Relaxed surfaces of HfCuGe (I4/mmm)

Miller indices refer to the conventional cell with roughly a = 3.7 Å, c = 13.3 Å. A slab's termination, or an adsorbate's site, needn't be the most stable one. Unless it was free, the lattice is the bulk crystal's, which may come from another functional.

A (112) slab (10 Cu, 10 Ge and 10 Hf atoms), relaxed in PBEsol:
30
Lattice="5.2952 0 0 0 7.1835 0 0 0 26.0585" pbc="T T F"
Ge 0 0.569 7.366
Hf 2.648 1.069 7.893
Cu 1.241 5.709 8.21
Cu 4.055 5.709 8.21
Ge 2.648 3.701 8.354
Hf 0 3.017 8.563
Ge 2.648 6.758 10.021
Hf 0 0.167 10.164
Cu 1.338 4.707 10.561
Cu 3.958 4.707 10.561
Hf 2.648 2.171 10.911
Ge 0 2.69 11.193
Ge 0 5.823 12.434
Hf 2.648 6.365 12.648
Cu 1.324 3.768 13.029
Cu 3.971 3.768 13.029
Hf 0 1.171 13.41
Ge 2.648 1.713 13.624
Ge 2.648 4.846 14.866
Hf 0 5.365 15.147
Cu 1.31 2.829 15.498
Cu 3.985 2.829 15.498
Hf 2.648 0.185 15.895
Ge 0 0.778 16.037
Hf 2.648 4.519 17.495
Ge 0 3.835 17.705
Cu 1.407 1.827 17.848
Cu 3.888 1.827 17.848
Hf 0 6.467 18.165
Ge 2.648 6.967 18.692

A (001) slab (4 Cu, 4 Ge and 4 Hf atoms), relaxed in PBEsol with the first 5 atoms held:
12
Lattice="3.7443 0 0 0 3.7443 0 0 0 26.663" pbc="T T F"
Hf 1.872 1.872 11.913
Ge 0 0 12.485
Cu 1.872 0 14.178
Cu 0 1.872 14.178
Ge 0 0 15.87
Cu 1.872 0 7.617
Cu 0 1.872 7.617
Ge 1.872 1.872 9.211
Hf 0 0 9.754
Hf 1.872 1.872 16.428
Hf 0 0 18.599
Ge 1.872 1.872 19.156

A (110) slab (10 Cu, 10 Ge and 10 Hf atoms), relaxed in PBEsol with the first 12 atoms held:
30
Lattice="5.2952 0 0 -2.6476 6.6778 0 0 0 26.9142" pbc="T T F"
Ge 0 1.693 11.471
Hf 2.648 2.265 11.471
Hf 0 4.413 11.471
Ge 2.648 4.985 11.471
Cu 1.324 0 12.795
Cu 3.971 0 12.795
Ge 2.648 1.693 14.119
Hf 0 2.265 14.119
Hf 2.648 4.413 14.119
Ge 0 4.985 14.119
Cu 1.324 0 15.443
Cu 3.971 0 15.443
Cu 1.222 0 7.799
Cu 4.073 0 7.799
Ge 2.648 1.819 8.563
Ge 0 4.859 8.563
Hf 0 2.222 8.905
Hf 2.648 4.455 8.905
Cu 1.409 0 10.247
Cu 3.886 0 10.247
Ge 0 1.647 16.736
Ge 2.648 5.031 16.736
Hf 2.648 2.288 16.791
Hf 0 4.39 16.791
Cu 1.361 0 18.183
Cu 3.934 0 18.183
Hf 0 2.341 19.251
Hf 2.648 4.337 19.251
Ge 2.648 1.683 19.557
Ge 0 4.994 19.557

A (114) slab (10 Cu, 10 Ge and 10 Hf atoms), relaxed in PBEsol with the first 12 atoms held:
30
Lattice="5.2952 0 0 2.6476 8.5224 0 0 0 25.3583" pbc="T T F"
Hf 2.648 3.458 11.279
Ge 5.295 3.906 11.635
Cu 3.971 6.055 11.649
Cu 6.619 6.055 11.649
Ge 2.648 8.204 11.663
Hf 2.648 0.129 12.019
Hf 5.295 1.813 13.354
Ge 2.648 2.261 13.709
Cu 3.971 4.41 13.724
Cu 6.619 4.41 13.724
Ge 5.295 6.559 13.738
Hf 2.648 7.007 14.093
Ge 5.295 3.09 7.315
Cu 1.213 0.951 7.696
Cu 4.082 0.951 7.696
Hf 2.648 3.342 8.028
Hf 5.295 5.001 9.242
Ge 2.648 5.666 9.275
Ge 2.648 1.234 9.62
Cu 3.998 7.657 9.591
Cu 6.592 7.657 9.591
Hf 5.295 1.815 9.988
Hf 2.648 0.131 15.488
Cu 1.263 2.828 15.683
Cu 4.032 2.828 15.683
Ge 5.295 0.748 15.882
Ge 2.648 4.779 16.098
Hf 5.295 5.392 16.094
Hf 2.648 7.156 17.322
Ge 5.295 7.28 17.909
